Relaxed structures: P312 SrGeTeO6(0001) on R-3 ZnTiO3(0001)

2 cells of SrGeTeO6(0001) on 2 of ZnTiO3(0001), with [2-1-10] along [1-210]; the film is strained by +0.0% and +0.0% in the plane and +0.2% along its normal. The learned potential PET-MAD placed the film on the substrate, for up to three pairs of terminations. DFT then relaxed up to 6 Å on each side of the interface, with the rest of the substrate held and the rest of the film rigid, and the same atoms of each slab alone.

The interface (8 Ge, 96 O, 8 Sr, 8 Te, 16 Ti and 16 Zn atoms), relaxed in r2SCAN+rVV10:
152
Lattice="5.0694 0 0 0 8.7805 0 0 0 53.76" pbc="T T F"
Zn 5.066 -0.001 7.439
Zn 2.531 4.39 7.439
O 3.213 0.046 7.67
O 0.966 1.579 7.672
O 3.417 2.761 7.671
O 0.679 4.436 7.67
O 3.501 5.969 7.672
O 0.883 7.151 7.671
Ti 5.067 2.925 8.496
Ti 2.532 7.315 8.496
Ti 2.533 1.462 8.983
Ti 5.067 5.852 8.983
O 4.207 1.6 9.85
O 1.672 5.991 9.85
O 1.575 2.839 9.852
O 4.353 4.333 9.851
O 4.109 7.23 9.852
O 1.819 8.723 9.851
Zn 2.534 4.388 10.712
Zn 5.069 8.778 10.712
Zn 0 2.926 11.431
Zn 2.534 7.316 11.431
O 3.517 0.088 12.273
O 0.852 1.301 12.273
O 3.235 3.002 12.273
O 0.982 4.478 12.273
O 3.387 5.691 12.273
O 0.7 7.392 12.273
Ti 2.535 1.463 13.088
Ti 0 5.854 13.088
Ti 0 0 13.649
Ti 2.535 4.39 13.649
O 1.682 0.163 14.464
O 4.087 1.375 14.464
O 1.834 2.852 14.464
O 4.217 4.553 14.464
O 1.552 5.766 14.464
O 4.369 7.242 14.464
Zn 0 2.927 15.297
Zn 2.535 7.317 15.297
Zn 2.535 1.463 16.048
Zn 0 5.854 16.048
O 0.7 1.538 16.88
O 3.517 3.015 16.88
O 0.852 4.227 16.88
O 3.235 5.929 16.88
O 0.982 7.405 16.88
O 3.387 8.618 16.88
Ti 0 0 17.695
Ti 2.535 4.39 17.695
Ti 0 2.927 18.256
Ti 2.535 7.317 18.256
O 4.369 1.389 19.072
O 1.682 3.09 19.072
O 4.087 4.302 19.072
O 1.834 5.779 19.072
O 4.217 7.48 19.072
O 1.552 8.693 19.072
Zn 2.53 1.459 19.889
Zn 0.006 5.853 19.874
Zn 2.501 4.399 20.629
Zn 0.003 8.742 20.701
O 3.369 2.771 21.412
O 3.208 0.025 21.51
O 0.98 1.545 21.452
O 0.684 4.454 21.473
O 3.449 5.926 21.545
O 0.875 7.133 21.52
Ti 5.008 2.868 22.248
Ti 2.551 7.354 22.45
Ti 5.008 5.826 22.767
Ti 2.515 1.429 22.863
O 4.189 1.611 23.513
O 1.623 2.876 23.667
O 4.368 4.289 23.679
O 4.132 7.153 23.701
O 1.802 8.742 23.736
O 1.564 6.069 23.805
Zn 2.54 4.507 24.147
Zn 0.656 7.631 24.848
Sr 5.043 2.581 25.459
O 1.027 4.346 26.708
O 3.501 5.26 26.677
O 0.58 7.117 26.732
O 3.027 2.632 26.784
O 3.501 8.719 26.84
O 0.907 0.915 26.852
Ge 2.529 4.115 27.843
Te 5.052 5.569 27.759
Te 2.495 1.15 27.913
Ge 5.009 8.497 27.922
O 1.891 2.679 28.947
O 4.103 4.29 28.877
O 1.573 5.388 28.863
O 4.439 7.006 28.896
O 4.069 0.951 29.023
O 1.495 8.687 29.007
Sr 5.047 2.653 30.568
Sr 2.518 7.011 30.554
O 0.914 0.944 32.182
O 3.168 2.658 32.211
O 0.948 4.293 32.192
O 3.449 5.335 32.182
O 0.633 7.048 32.211
O 3.483 8.683 32.192
Te 2.509 1.172 33.263
Ge 2.511 4.1 33.261
Te 5.043 5.563 33.263
Ge 5.046 8.491 33.261
O 4.126 1.001 34.312
O 1.898 2.652 34.333
O 4.047 4.297 34.342
O 1.591 5.392 34.312
O 4.433 7.042 34.333
O 1.513 8.687 34.342
Sr 5.046 2.638 35.965
Sr 2.511 7.029 35.965
O 0.914 0.944 37.589
O 3.168 2.658 37.618
O 0.948 4.293 37.599
O 3.449 5.335 37.589
O 0.633 7.048 37.618
O 3.483 8.683 37.599
Te 2.509 1.172 38.669
Ge 2.511 4.1 38.668
Te 5.043 5.563 38.669
Ge 5.046 8.491 38.668
O 4.126 1.001 39.718
O 1.898 2.652 39.74
O 4.047 4.297 39.749
O 1.591 5.392 39.718
O 4.433 7.042 39.74
O 1.513 8.687 39.749
Sr 5.053 2.633 41.372
Sr 2.501 7.039 41.37
O 0.92 0.98 43.021
O 3.169 2.665 43.003
O 0.977 4.289 42.99
O 3.439 5.367 42.989
O 0.568 7.058 43.011
O 3.463 8.679 43.014
Te 5.042 5.534 44.048
Te 2.517 1.216 44.118
Ge 2.534 4.075 44.106
Ge 5.027 8.53 44.068
O 1.886 2.685 45.149
O 1.577 5.376 45.131
O 4.048 0.851 45.226
O 4.041 4.375 45.193
O 4.537 7.038 45.208
O 1.504 8.687 45.156
Sr 2.554 7.053 46.357

The strained slab of P312 SrGeTeO6(0001) alone (8 Ge, 48 O, 8 Sr and 8 Te atoms), relaxed in r2SCAN+rVV10:
72
Lattice="5.0694 0 0 0 8.7805 0 0 0 34.56" pbc="T T F"
Sr 5.009 2.626 6.897
O 3.022 2.608 8.039
O 3.52 5.21 8.025
O 0.923 0.941 8.112
O 0.99 4.271 8.089
O 0.601 7.032 8.103
O 3.519 8.73 8.057
Te 5.046 5.569 9.131
Ge 5.028 8.428 9.143
Te 2.519 1.107 9.192
Ge 2.535 4.103 9.179
O 1.929 2.626 10.231
O 4.098 4.259 10.229
O 1.565 5.326 10.228
O 4.399 7.011 10.244
O 4.112 0.935 10.255
O 1.516 8.652 10.252
Sr 5.059 2.614 11.874
Sr 2.503 6.99 11.874
O 0.913 0.919 13.497
O 3.167 2.632 13.526
O 0.947 4.267 13.507
O 3.448 5.309 13.497
O 0.632 7.022 13.526
O 3.482 8.657 13.507
Te 2.508 1.147 14.577
Ge 2.51 4.074 14.576
Te 5.042 5.537 14.577
Ge 5.045 8.465 14.576
O 4.125 0.975 15.626
O 1.897 2.626 15.648
O 1.59 5.366 15.626
O 4.432 7.016 15.648
O 4.046 4.271 15.657
O 1.512 8.661 15.657
Sr 5.045 2.612 17.28
Sr 2.51 7.003 17.28
O 0.913 0.919 18.904
O 3.167 2.632 18.933
O 0.947 4.267 18.914
O 3.448 5.309 18.904
O 0.632 7.022 18.933
O 3.482 8.657 18.914
Te 2.508 1.147 19.984
Ge 2.51 4.074 19.983
Te 5.042 5.537 19.984
Ge 5.045 8.465 19.983
O 4.125 0.975 21.033
O 1.59 5.366 21.033
O 1.897 2.626 21.055
O 4.046 4.271 21.063
O 4.432 7.016 21.055
O 1.512 8.661 21.063
Sr 5.052 2.607 22.687
Sr 2.5 7.013 22.684
O 0.919 0.954 24.336
O 3.168 2.639 24.318
O 0.976 4.263 24.305
O 3.438 5.341 24.304
O 0.567 7.032 24.326
O 3.462 8.653 24.329
Te 2.516 1.19 25.433
Ge 2.533 4.049 25.421
Te 5.041 5.508 25.363
Ge 5.026 8.504 25.383
O 1.576 5.35 26.446
O 4.047 0.825 26.541
O 1.885 2.659 26.463
O 4.04 4.349 26.508
O 4.536 7.012 26.522
O 1.503 8.661 26.471
Sr 2.553 7.027 27.671
